Relaxed structures from a DFT study of BuPO3H2 adsorbed on Mo(110), with half a layer of O in threefold hollows (2×1)

They can include metastable forms and reference structures, such as a clean host or a free molecule. Learned potentials proposed many of the starting structures, and made any amorphous part.

A slab (C4H11Mo104O16P), relaxed in r2SCAN+rVV10 with the first 52 atoms held:
136
Lattice="13.7045 0 0 -5.4097 13.2607 0 0 0 32" pbc="T T F"
Mo 2.164 0.51 5
Mo 9.016 0.51 5
Mo -0.361 1.53 5
Mo 6.492 1.53 5
Mo 3.967 2.55 5
Mo 10.819 2.55 5
Mo 1.443 3.57 5
Mo 8.295 3.57 5
Mo -1.082 4.59 5
Mo 5.77 4.59 5
Mo 3.246 5.61 5
Mo 10.098 5.61 5
Mo 0.721 6.63 5
Mo 7.574 6.63 5
Mo -1.803 7.65 5
Mo 5.049 7.65 5
Mo 2.525 8.671 5
Mo 9.377 8.671 5
Mo 0 9.691 5
Mo 6.852 9.691 5
Mo -2.525 10.711 5
Mo 4.328 10.711 5
Mo 1.803 11.731 5
Mo 8.655 11.731 5
Mo -0.721 12.751 5
Mo 6.131 12.751 5
Mo 0 0 7.223
Mo 6.852 0 7.223
Mo 4.328 1.02 7.223
Mo 11.18 1.02 7.223
Mo 1.803 2.04 7.223
Mo 8.655 2.04 7.223
Mo -0.721 3.06 7.223
Mo 6.131 3.06 7.223
Mo 3.606 4.08 7.223
Mo 10.459 4.08 7.223
Mo 1.082 5.1 7.223
Mo 7.934 5.1 7.223
Mo -1.443 6.12 7.223
Mo 5.41 6.12 7.223
Mo 2.885 7.14 7.223
Mo 9.737 7.14 7.223
Mo 0.361 8.161 7.223
Mo 7.213 8.161 7.223
Mo -2.164 9.181 7.223
Mo 4.688 9.181 7.223
Mo 2.164 10.201 7.223
Mo 9.016 10.201 7.223
Mo -0.361 11.221 7.223
Mo 6.492 11.221 7.223
Mo -2.885 12.241 7.223
Mo 3.967 12.241 7.223
Mo 2.188 0.518 9.429
Mo -0.336 1.535 9.433
Mo 10.843 2.555 9.43
Mo 8.319 3.573 9.441
Mo 5.795 4.595 9.433
Mo 3.272 5.612 9.434
Mo 0.744 6.635 9.432
Mo -1.782 7.653 9.426
Mo 9.401 8.67 9.432
Mo 6.882 9.695 9.42
Mo 4.348 10.707 9.439
Mo 1.831 11.737 9.43
Mo -0.699 12.748 9.433
Mo 9.023 0.528 9.467
Mo 6.505 1.532 9.486
Mo 3.981 2.549 9.484
Mo 1.456 3.574 9.482
Mo -1.071 4.59 9.481
Mo 10.107 5.608 9.483
Mo 7.585 6.628 9.486
Mo 5.064 7.649 9.491
Mo 2.541 8.669 9.508
Mo 0.018 9.689 9.485
Mo -2.513 10.71 9.485
Mo 8.671 11.73 9.477
Mo 6.143 12.75 9.482
Mo 0.161 0.033 11.633
Mo 11.311 1.04 11.635
Mo 8.817 2.03 11.634
Mo 6.265 3.087 11.639
Mo 3.74 4.113 11.635
Mo 1.218 5.128 11.635
Mo -1.317 6.145 11.632
Mo 9.889 7.157 11.63
Mo 7.325 8.201 11.629
Mo 4.88 9.211 11.641
Mo -0.186 11.223 11.639
Mo -2.76 12.277 11.635
Mo 6.827 0.019 11.68
Mo 4.29 1.019 11.7
Mo 1.77 2.05 11.695
Mo -0.753 3.063 11.692
Mo 10.415 4.07 11.699
Mo 7.889 5.104 11.707
Mo 5.367 6.134 11.701
Mo 2.848 7.157 11.703
Mo 0.324 8.156 11.698
Mo -2.193 9.183 11.695
Mo 8.997 10.201 11.691
Mo 2.226 10.25 11.65
Mo 6.514 11.249 11.661
Mo 3.985 12.26 11.67
O 5.948 1.474 12.811
O 3.432 2.497 12.81
O 0.902 3.517 12.812
O -1.629 4.531 12.809
O 9.553 5.551 12.812
O 7.034 6.591 12.814
O 4.489 7.582 12.836
O -0.562 9.619 12.83
O -3.048 10.666 12.809
O 8.134 11.67 12.822
O 5.617 12.687 12.826
O 8.424 0.404 12.907
O 1.923 8.585 12.896
O 3.648 10.675 13.244
H 5.982 9.676 14.217
H 2.756 12.881 14.295
H 8.359 8.877 14.404
H 2.185 9.105 14.434
P 3.37 10.847 14.765
O 2.59 12.165 14.997
O 2.533 9.631 15.227
C 5.874 9.763 15.309
H 5.359 11.873 15.338
C 8.236 8.897 15.495
H 5.456 8.81 15.645
C 4.917 10.912 15.63
H 7.635 10.961 15.557
H 7.886 7.907 15.795
H 9.225 9.061 15.926
C 7.26 9.991 15.9
H 4.691 10.97 16.7
H 7.188 10.047 16.992

A slab (C4H11Mo104O16P), relaxed in r2SCAN+rVV10 with the first 52 atoms held:
136
Lattice="13.7045 0 0 -5.4097 13.2607 0 0 0 32" pbc="T T F"
Mo 2.164 0.51 5
Mo 9.016 0.51 5
Mo -0.361 1.53 5
Mo 6.492 1.53 5
Mo 3.967 2.55 5
Mo 10.819 2.55 5
Mo 1.443 3.57 5
Mo 8.295 3.57 5
Mo -1.082 4.59 5
Mo 5.77 4.59 5
Mo 3.246 5.61 5
Mo 10.098 5.61 5
Mo 0.721 6.63 5
Mo 7.574 6.63 5
Mo -1.803 7.65 5
Mo 5.049 7.65 5
Mo 2.525 8.671 5
Mo 9.377 8.671 5
Mo 0 9.691 5
Mo 6.852 9.691 5
Mo -2.525 10.711 5
Mo 4.328 10.711 5
Mo 1.803 11.731 5
Mo 8.655 11.731 5
Mo -0.721 12.751 5
Mo 6.131 12.751 5
Mo 0 0 7.223
Mo 6.852 0 7.223
Mo 4.328 1.02 7.223
Mo 11.18 1.02 7.223
Mo 1.803 2.04 7.223
Mo 8.655 2.04 7.223
Mo -0.721 3.06 7.223
Mo 6.131 3.06 7.223
Mo 3.606 4.08 7.223
Mo 10.459 4.08 7.223
Mo 1.082 5.1 7.223
Mo 7.934 5.1 7.223
Mo -1.443 6.12 7.223
Mo 5.41 6.12 7.223
Mo 2.885 7.14 7.223
Mo 9.737 7.14 7.223
Mo 0.361 8.161 7.223
Mo 7.213 8.161 7.223
Mo -2.164 9.181 7.223
Mo 4.688 9.181 7.223
Mo 2.164 10.201 7.223
Mo 9.016 10.201 7.223
Mo -0.361 11.221 7.223
Mo 6.492 11.221 7.223
Mo -2.885 12.241 7.223
Mo 3.967 12.241 7.223
Mo 2.189 0.515 9.433
Mo -0.334 1.532 9.435
Mo 10.842 2.554 9.43
Mo 8.314 3.573 9.425
Mo 5.794 4.59 9.432
Mo 3.274 5.615 9.421
Mo 0.742 6.626 9.437
Mo -1.776 7.657 9.431
Mo 9.401 8.669 9.434
Mo 6.878 9.7 9.428
Mo 4.353 10.717 9.432
Mo 1.826 11.735 9.43
Mo -0.698 12.754 9.441
Mo 9.027 0.51 9.481
Mo 6.5 1.527 9.483
Mo 3.979 2.548 9.488
Mo 1.457 3.568 9.492
Mo -1.065 4.588 9.505
Mo 10.115 5.61 9.483
Mo 7.585 6.63 9.485
Mo 5.064 7.651 9.476
Mo 2.537 8.67 9.48
Mo 0.007 9.706 9.471
Mo -2.51 10.712 9.488
Mo 8.671 11.73 9.485
Mo 6.145 12.754 9.483
Mo 0.135 0.034 11.636
Mo 11.316 1.048 11.633
Mo 8.778 2.064 11.63
Mo 6.281 3.078 11.631
Mo 3.719 4.121 11.63
Mo 1.27 5.131 11.644
Mo -1.376 6.166 11.644
Mo 9.91 7.147 11.641
Mo 7.34 8.198 11.634
Mo 4.849 9.217 11.629
Mo 2.295 10.223 11.633
Mo -0.2 11.213 11.638
Mo -2.751 12.268 11.641
Mo 4.282 1.026 11.709
Mo 1.759 2.056 11.705
Mo -0.76 3.078 11.705
Mo 10.416 4.075 11.688
Mo 7.903 5.104 11.694
Mo 5.389 6.121 11.693
Mo 2.905 7.168 11.662
Mo 0.377 8.172 11.667
Mo -2.187 9.196 11.691
Mo 8.981 10.2 11.701
Mo 6.46 11.232 11.694
Mo 3.936 12.245 11.691
Mo 1.399 13.251 11.7
O 8.47 0.45 12.809
O 5.946 1.47 12.813
O 3.429 2.516 12.818
O 0.883 3.506 12.843
O 9.537 5.538 12.828
O 7.051 6.589 12.809
O 4.53 7.601 12.814
O 2.008 8.609 12.815
O -3.065 10.656 12.814
O 8.122 11.678 12.811
O 5.592 12.699 12.812
O -1.7 4.503 12.883
O -0.579 9.582 12.91
O 0.042 6.551 13.265
H 2.506 5.912 14.254
H -0.484 8.871 14.324
H -1.85 5.332 14.385
H 4.888 5.147 14.591
P -0.293 6.734 14.773
O -1.666 6.053 15.053
O -0.373 8.234 15.116
C 2.397 6.246 15.297
H 2.597 7.321 15.293
H 5.128 6.669 15.443
C 4.832 5.627 15.576
H 0.759 4.883 15.701
C 0.966 5.958 15.755
C 3.426 5.508 16.146
H 3.144 4.451 16.21
H 5.566 5.138 16.217
H 0.8 6.269 16.792
H 3.398 5.899 17.169

A slab (C4H11Mo104O16P), relaxed in r2SCAN+rVV10 with the first 52 atoms held:
136
Lattice="13.7045 0 0 -5.4097 13.2607 0 0 0 32" pbc="T T F"
Mo 2.164 0.51 5
Mo 9.016 0.51 5
Mo -0.361 1.53 5
Mo 6.492 1.53 5
Mo 3.967 2.55 5
Mo 10.819 2.55 5
Mo 1.443 3.57 5
Mo 8.295 3.57 5
Mo -1.082 4.59 5
Mo 5.77 4.59 5
Mo 3.246 5.61 5
Mo 10.098 5.61 5
Mo 0.721 6.63 5
Mo 7.574 6.63 5
Mo -1.803 7.65 5
Mo 5.049 7.65 5
Mo 2.525 8.671 5
Mo 9.377 8.671 5
Mo 0 9.691 5
Mo 6.852 9.691 5
Mo -2.525 10.711 5
Mo 4.328 10.711 5
Mo 1.803 11.731 5
Mo 8.655 11.731 5
Mo -0.721 12.751 5
Mo 6.131 12.751 5
Mo 0 0 7.223
Mo 6.852 0 7.223
Mo 4.328 1.02 7.223
Mo 11.18 1.02 7.223
Mo 1.803 2.04 7.223
Mo 8.655 2.04 7.223
Mo -0.721 3.06 7.223
Mo 6.131 3.06 7.223
Mo 3.606 4.08 7.223
Mo 10.459 4.08 7.223
Mo 1.082 5.1 7.223
Mo 7.934 5.1 7.223
Mo -1.443 6.12 7.223
Mo 5.41 6.12 7.223
Mo 2.885 7.14 7.223
Mo 9.737 7.14 7.223
Mo 0.361 8.161 7.223
Mo 7.213 8.161 7.223
Mo -2.164 9.181 7.223
Mo 4.688 9.181 7.223
Mo 2.164 10.201 7.223
Mo 9.016 10.201 7.223
Mo -0.361 11.221 7.223
Mo 6.492 11.221 7.223
Mo -2.885 12.241 7.223
Mo 3.967 12.241 7.223
Mo 2.189 0.519 9.429
Mo -0.335 1.536 9.432
Mo 10.842 2.555 9.43
Mo 8.319 3.572 9.44
Mo 5.796 4.595 9.433
Mo 3.273 5.612 9.434
Mo 0.744 6.634 9.43
Mo -1.784 7.653 9.424
Mo 9.399 8.67 9.433
Mo 6.88 9.694 9.422
Mo 4.349 10.706 9.437
Mo 1.831 11.737 9.431
Mo -0.698 12.749 9.434
Mo 9.023 0.526 9.471
Mo 6.506 1.531 9.487
Mo 3.982 2.549 9.485
Mo 1.457 3.574 9.483
Mo -1.071 4.59 9.48
Mo 10.106 5.607 9.482
Mo 7.585 6.629 9.489
Mo 5.065 7.648 9.493
Mo 2.542 8.669 9.505
Mo 0.017 9.69 9.484
Mo -2.513 10.71 9.484
Mo 8.671 11.731 9.476
Mo 6.143 12.751 9.479
Mo 0.161 0.034 11.632
Mo 11.311 1.043 11.63
Mo 8.815 2.031 11.638
Mo 6.266 3.086 11.639
Mo 3.741 4.114 11.636
Mo 1.219 5.127 11.633
Mo -1.32 6.144 11.63
Mo 9.887 7.157 11.629
Mo 7.323 8.206 11.64
Mo 2.232 10.248 11.645
Mo -0.188 11.226 11.642
Mo -2.758 12.278 11.634
Mo 6.829 0.015 11.69
Mo 4.292 1.02 11.701
Mo 1.772 2.051 11.694
Mo -0.752 3.065 11.691
Mo 10.415 4.07 11.698
Mo 7.889 5.104 11.706
Mo 5.366 6.136 11.703
Mo 2.85 7.157 11.703
Mo 0.318 8.154 11.687
Mo -2.195 9.183 11.693
Mo 4.877 9.217 11.65
Mo 8.997 10.203 11.688
Mo 6.512 11.249 11.658
Mo 3.982 12.252 11.669
O 5.95 1.475 12.814
O 3.434 2.498 12.81
O 0.903 3.518 12.812
O -1.628 4.531 12.808
O 9.552 5.55 12.811
O 7.035 6.586 12.815
O 4.491 7.586 12.845
O -0.561 9.617 12.827
O -3.049 10.667 12.807
O 8.134 11.673 12.818
O 5.614 12.694 12.811
O 8.435 0.4 12.91
O 1.908 8.578 12.883
O 3.659 10.634 13.265
H 1.836 9.318 14.348
H 3.065 12.922 14.332
H 7.833 9.166 14.384
H 6.195 11.071 14.584
P 3.323 10.788 14.78
O 2.017 9.997 15.07
O 3.135 12.28 15.12
H 6.714 8.131 15.27
C 7.529 8.849 15.391
H 4.724 9.067 15.388
C 5.972 10.851 15.633
C 4.642 10.102 15.745
H 8.372 8.313 15.828
H 5.873 11.82 16.127
C 7.14 10.062 16.224
H 7.999 10.734 16.298
H 4.293 10.052 16.781
H 6.896 9.755 17.247

A slab (C4H11Mo104O16P), relaxed in r2SCAN+rVV10 with the first 52 atoms held:
136
Lattice="13.7045 0 0 -5.4097 13.2607 0 0 0 32" pbc="T T F"
Mo 2.164 0.51 5
Mo 9.016 0.51 5
Mo -0.361 1.53 5
Mo 6.492 1.53 5
Mo 3.967 2.55 5
Mo 10.819 2.55 5
Mo 1.443 3.57 5
Mo 8.295 3.57 5
Mo -1.082 4.59 5
Mo 5.77 4.59 5
Mo 3.246 5.61 5
Mo 10.098 5.61 5
Mo 0.721 6.63 5
Mo 7.574 6.63 5
Mo -1.803 7.65 5
Mo 5.049 7.65 5
Mo 2.525 8.671 5
Mo 9.377 8.671 5
Mo 0 9.691 5
Mo 6.852 9.691 5
Mo -2.525 10.711 5
Mo 4.328 10.711 5
Mo 1.803 11.731 5
Mo 8.655 11.731 5
Mo -0.721 12.751 5
Mo 6.131 12.751 5
Mo 0 0 7.223
Mo 6.852 0 7.223
Mo 4.328 1.02 7.223
Mo 11.18 1.02 7.223
Mo 1.803 2.04 7.223
Mo 8.655 2.04 7.223
Mo -0.721 3.06 7.223
Mo 6.131 3.06 7.223
Mo 3.606 4.08 7.223
Mo 10.459 4.08 7.223
Mo 1.082 5.1 7.223
Mo 7.934 5.1 7.223
Mo -1.443 6.12 7.223
Mo 5.41 6.12 7.223
Mo 2.885 7.14 7.223
Mo 9.737 7.14 7.223
Mo 0.361 8.161 7.223
Mo 7.213 8.161 7.223
Mo -2.164 9.181 7.223
Mo 4.688 9.181 7.223
Mo 2.164 10.201 7.223
Mo 9.016 10.201 7.223
Mo -0.361 11.221 7.223
Mo 6.492 11.221 7.223
Mo -2.885 12.241 7.223
Mo 3.967 12.241 7.223
Mo 2.188 0.51 9.432
Mo -0.332 1.534 9.421
Mo 10.84 2.545 9.437
Mo 8.322 3.576 9.431
Mo 5.794 4.589 9.434
Mo 3.271 5.619 9.428
Mo 0.746 6.637 9.431
Mo -1.78 7.655 9.43
Mo 9.4 8.673 9.441
Mo 6.877 9.696 9.433
Mo 4.355 10.713 9.435
Mo 1.826 11.735 9.43
Mo -0.702 12.754 9.425
Mo 9.033 0.508 9.504
Mo 6.508 1.53 9.483
Mo 3.979 2.55 9.485
Mo 1.458 3.57 9.476
Mo -1.069 4.589 9.48
Mo 10.105 5.626 9.471
Mo 7.588 6.632 9.488
Mo 5.064 7.65 9.485
Mo 2.539 8.674 9.482
Mo 0.011 9.69 9.48
Mo -2.516 10.708 9.483
Mo 8.667 11.729 9.488
Mo 6.146 12.748 9.492
Mo 0.112 0.04 11.63
Mo 11.368 1.05 11.644
Mo 8.721 2.086 11.643
Mo 6.304 3.066 11.641
Mo 3.733 4.118 11.634
Mo 1.242 5.136 11.629
Mo -1.311 6.142 11.633
Mo 9.898 7.133 11.638
Mo 7.347 8.187 11.641
Mo 4.823 9.214 11.636
Mo 2.3 10.229 11.633
Mo -0.238 11.244 11.63
Mo -2.735 12.258 11.631
Mo 4.297 1.023 11.694
Mo 1.783 2.041 11.693
Mo -0.701 3.087 11.662
Mo 10.475 4.092 11.667
Mo 7.911 5.115 11.691
Mo 5.374 6.12 11.701
Mo 2.854 7.152 11.694
Mo 0.329 8.165 11.691
Mo -2.207 9.17 11.7
Mo 8.971 10.206 11.709
Mo 6.448 11.236 11.705
Mo 3.929 12.258 11.705
Mo 1.4 13.255 11.687
O 5.93 1.458 12.829
O 3.444 2.508 12.809
O 0.924 3.52 12.814
O -1.598 4.528 12.815
O 7.033 6.575 12.814
O 4.516 7.598 12.811
O 1.985 8.619 12.812
O -0.547 9.63 12.809
O -3.07 10.65 12.813
O 8.117 11.696 12.818
O 5.571 12.687 12.843
O 8.398 0.422 12.882
O 9.519 5.501 12.91
O 10.14 2.47 13.264
H 12.599 1.834 14.245
H 9.618 4.788 14.328
H 8.243 1.254 14.385
H 1.275 1.054 14.567
P 9.805 2.651 14.772
O 8.429 1.976 15.051
O 9.732 4.15 15.119
C 12.493 2.15 15.295
H -1.003 3.224 15.31
H 1.521 2.556 15.451
C 1.22 1.513 15.562
H 10.849 0.791 15.686
C 11.061 1.864 15.75
C -0.187 1.388 16.128
H 13.23 0.331 16.167
H 1.951 1.007 16.193
H 10.895 2.166 16.789
H -0.214 1.756 17.159

A slab (C4H11Mo104O16P), relaxed in r2SCAN+rVV10 with the first 52 atoms held:
136
Lattice="13.7045 0 0 -5.4097 13.2607 0 0 0 32" pbc="T T F"
Mo 2.164 0.51 5
Mo 9.016 0.51 5
Mo -0.361 1.53 5
Mo 6.492 1.53 5
Mo 3.967 2.55 5
Mo 10.819 2.55 5
Mo 1.443 3.57 5
Mo 8.295 3.57 5
Mo -1.082 4.59 5
Mo 5.77 4.59 5
Mo 3.246 5.61 5
Mo 10.098 5.61 5
Mo 0.721 6.63 5
Mo 7.574 6.63 5
Mo -1.803 7.65 5
Mo 5.049 7.65 5
Mo 2.525 8.671 5
Mo 9.377 8.671 5
Mo 0 9.691 5
Mo 6.852 9.691 5
Mo -2.525 10.711 5
Mo 4.328 10.711 5
Mo 1.803 11.731 5
Mo 8.655 11.731 5
Mo -0.721 12.751 5
Mo 6.131 12.751 5
Mo 0 0 7.223
Mo 6.852 0 7.223
Mo 4.328 1.02 7.223
Mo 11.18 1.02 7.223
Mo 1.803 2.04 7.223
Mo 8.655 2.04 7.223
Mo -0.721 3.06 7.223
Mo 6.131 3.06 7.223
Mo 3.606 4.08 7.223
Mo 10.459 4.08 7.223
Mo 1.082 5.1 7.223
Mo 7.934 5.1 7.223
Mo -1.443 6.12 7.223
Mo 5.41 6.12 7.223
Mo 2.885 7.14 7.223
Mo 9.737 7.14 7.223
Mo 0.361 8.161 7.223
Mo 7.213 8.161 7.223
Mo -2.164 9.181 7.223
Mo 4.688 9.181 7.223
Mo 2.164 10.201 7.223
Mo 9.016 10.201 7.223
Mo -0.361 11.221 7.223
Mo 6.492 11.221 7.223
Mo -2.885 12.241 7.223
Mo 3.967 12.241 7.223
Mo 2.189 0.517 9.427
Mo -0.336 1.545 9.428
Mo 10.848 2.545 9.431
Mo 8.327 3.566 9.428
Mo 5.806 4.604 9.434
Mo 3.274 5.619 9.429
Mo 0.737 6.629 9.439
Mo -1.78 7.654 9.4
Mo 6.879 9.7 9.442
Mo 4.345 10.71 9.428
Mo 1.822 11.731 9.427
Mo -0.701 12.754 9.43
Mo 9.026 0.502 9.487
Mo 6.499 1.528 9.473
Mo 3.981 2.552 9.48
Mo 1.455 3.575 9.482
Mo -1.075 4.593 9.487
Mo 10.097 5.597 9.488
Mo 7.589 6.63 9.502
Mo 5.079 7.65 9.488
Mo 2.534 8.666 9.482
Mo 9.374 8.672 9.458
Mo 0.011 9.686 9.477
Mo -2.528 10.711 9.484
Mo 8.662 11.747 9.468
Mo 6.139 12.751 9.481
Mo 0.145 0.029 11.61
Mo 11.323 1.027 11.633
Mo 8.786 2.021 11.613
Mo 6.299 3.088 11.614
Mo 3.737 4.122 11.629
Mo 1.243 5.127 11.63
Mo -1.393 6.133 11.636
Mo 9.919 7.22 11.583
Mo 4.831 9.197 11.623
Mo 2.276 10.223 11.631
Mo -0.227 11.25 11.627
Mo -2.76 12.269 11.631
Mo 6.801 0 11.691
Mo 4.289 1.032 11.692
Mo 1.772 2.055 11.691
Mo -0.759 3.061 11.703
Mo 10.429 4.05 11.68
Mo 5.413 6.12 11.698
Mo 2.862 7.139 11.695
Mo 0.32 8.143 11.684
Mo 7.268 8.238 11.721
Mo -2.187 9.205 11.658
Mo 8.973 10.222 11.733
Mo 6.448 11.258 11.682
Mo 3.914 12.227 11.698
Mo 7.92 5.03 11.754
O 8.46 0.433 12.812
O 5.946 1.488 12.8
O 3.436 2.512 12.803
O 0.897 3.518 12.808
O -1.633 4.527 12.819
O 4.514 7.58 12.82
O 1.982 8.61 12.802
O -0.559 9.619 12.801
O -3.057 10.665 12.825
O 8.067 11.74 12.825
O 5.564 12.702 12.813
O 7.045 6.514 12.895
O 9.228 4.606 13.321
O 8.174 9.071 13.494
O 9.853 7.213 13.738
H 9.576 5.359 13.834
P 8.95 8.181 14.504
H 7.325 6.877 14.736
H -2.905 9.447 15.08
H 8.758 10.984 15.068
O 7.896 7.387 15.355
C 9.869 9.219 15.612
H 0.738 0.025 16.024
C 9.145 10.519 15.979
H -2.754 11.671 16.038
H 10.132 8.624 16.492
H 8.281 10.299 16.614
C -3.629 11.505 16.676
C -4.321 12.832 16.954
H 1.762 0.279 17.439
H -3.255 11.07 17.609
H 8.515 12.696 17.602

A slab (C4H11Mo104O16P), relaxed in rev-vdW-DF2 with the first 52 atoms held:
136
Lattice="13.7223 0 0 -5.4167 13.278 0 0 0 32.0416" pbc="T T F"
Mo 2.167 0.511 5.007
Mo 9.028 0.511 5.007
Mo -0.361 1.532 5.007
Mo 6.5 1.532 5.007
Mo 3.972 2.553 5.007
Mo 10.833 2.553 5.007
Mo 1.445 3.575 5.007
Mo 8.306 3.575 5.007
Mo -1.083 4.596 5.007
Mo 5.778 4.596 5.007
Mo 3.25 5.617 5.007
Mo 10.111 5.617 5.007
Mo 0.722 6.639 5.007
Mo 7.584 6.639 5.007
Mo -1.805 7.66 5.007
Mo 5.056 7.66 5.007
Mo 2.528 8.682 5.007
Mo 9.389 8.682 5.007
Mo 0 9.704 5.007
Mo 6.861 9.704 5.007
Mo -2.528 10.725 5.007
Mo 4.334 10.725 5.007
Mo 1.805 11.746 5.007
Mo 8.666 11.746 5.007
Mo -0.722 12.768 5.007
Mo 6.139 12.768 5.007
Mo 0 0 7.232
Mo 6.861 0 7.232
Mo 4.334 1.021 7.232
Mo 11.195 1.021 7.232
Mo 1.805 2.043 7.232
Mo 8.666 2.043 7.232
Mo -0.722 3.064 7.232
Mo 6.139 3.064 7.232
Mo 3.611 4.085 7.232
Mo 10.473 4.085 7.232
Mo 1.083 5.107 7.232
Mo 7.944 5.107 7.232
Mo -1.445 6.128 7.232
Mo 5.417 6.128 7.232
Mo 2.889 7.149 7.232
Mo 9.75 7.149 7.232
Mo 0.361 8.172 7.232
Mo 7.222 8.172 7.232
Mo -2.167 9.193 7.232
Mo 4.694 9.193 7.232
Mo 2.167 10.214 7.232
Mo 9.028 10.214 7.232
Mo -0.362 11.236 7.232
Mo 6.5 11.236 7.232
Mo -2.889 12.257 7.232
Mo 3.972 12.257 7.232
Mo 2.194 0.519 9.44
Mo -0.333 1.538 9.444
Mo 10.859 2.559 9.441
Mo 5.805 4.601 9.444
Mo 3.279 5.619 9.445
Mo 0.748 6.644 9.443
Mo -1.781 7.664 9.438
Mo 9.416 8.682 9.443
Mo 6.893 9.707 9.431
Mo 1.837 11.754 9.442
Mo -0.697 12.765 9.445
Mo 9.036 0.529 9.479
Mo 6.515 1.535 9.498
Mo 3.988 2.553 9.498
Mo 1.46 3.579 9.495
Mo 8.332 3.578 9.452
Mo -1.071 4.597 9.493
Mo 10.121 5.616 9.495
Mo 7.596 6.638 9.499
Mo 5.072 7.66 9.502
Mo 2.545 8.68 9.518
Mo 0.021 9.703 9.499
Mo -2.514 10.725 9.497
Mo 4.355 10.72 9.45
Mo 8.683 11.747 9.49
Mo 6.15 12.768 9.494
Mo 0.17 0.032 11.649
Mo 11.337 1.044 11.65
Mo 1.229 5.132 11.65
Mo -1.309 6.15 11.647
Mo 9.909 7.165 11.644
Mo 7.346 8.208 11.645
Mo -2.751 12.291 11.65
Mo 6.846 0.021 11.691
Mo 4.308 1.024 11.71
Mo 8.836 2.033 11.651
Mo 1.784 2.055 11.705
Mo -0.743 3.072 11.702
Mo 6.283 3.089 11.654
Mo 3.755 4.115 11.651
Mo 10.44 4.079 11.71
Mo 7.91 5.115 11.717
Mo 5.385 6.144 11.711
Mo 2.863 7.17 11.712
Mo 0.332 8.168 11.711
Mo -2.186 9.197 11.706
Mo 4.892 9.22 11.656
Mo 9.019 10.218 11.7
Mo 2.236 10.259 11.664
Mo -0.18 11.236 11.659
Mo 6.53 11.267 11.672
Mo 3.999 12.28 11.685
O 5.958 1.471 12.836
O 3.438 2.496 12.836
O 0.904 3.517 12.838
O -1.629 4.533 12.834
O 9.566 5.553 12.837
O 7.043 6.595 12.84
O -3.053 10.674 12.833
O 8.145 11.682 12.845
O 5.628 12.707 12.849
O 8.439 0.405 12.932
O 4.496 7.586 12.858
O 1.925 8.589 12.922
O -0.563 9.626 12.857
O 3.656 10.694 13.258
H 5.994 9.649 14.268
H 2.756 12.909 14.323
H 8.381 8.813 14.493
H 2.187 9.103 14.45
P 3.379 10.861 14.798
O 2.587 12.186 15.035
O 2.544 9.629 15.258
H 5.387 11.893 15.343
C 5.893 9.769 15.365
C 8.258 8.887 15.589
H 7.673 10.968 15.564
H 5.469 8.821 15.735
C 4.94 10.934 15.661
H 7.899 7.907 15.94
C 7.286 10.008 15.948
H 9.254 9.066 16.017
H 4.712 11.018 16.737
H 7.214 10.11 17.044
